Relaxed crystal structures

Ti3Nb2Mo (P21/m), relaxed in r2SCAN:
{"group": "P2_1/m", "cell": {"a": 5.66, "b": 4.54, "c": 7.937, "beta": 90.02}, "sites": [["Ti", "2e", 0.0051, 0.25, 0.2724], ["Ti", "2e", 0.3177, 0.25, 0.5742], ["Ti", "2e", 0.5124, 0.25, 0.2408], ["Nb", "2e", 0.1811, 0.25, 0.9182], ["Nb", "2e", 0.6798, 0.25, 0.904], ["Mo", "2e", 0.8198, 0.25, 0.5837]]}

Ti2NbMo2 (R-3m), relaxed in r2SCAN:
{"group": "R-3m", "cell": {"a": 4.509, "c": 14.011}, "sites": [["Ti", "6c", 0, 0, 0.2096], ["Nb", "3a", 0, 0, 0], ["Mo", "6c", 0, 0, 0.4069]]}

Ti2NbMo2 (I4/mmm), relaxed in r2SCAN:
{"group": "I4/mmm", "cell": {"a": 3.215, "c": 16.012}, "sites": [["Nb", "2a", 0, 0, 0], ["Ti", "4e", 0, 0, 0.1917], ["Mo", "4e", 0, 0, 0.3985]]}
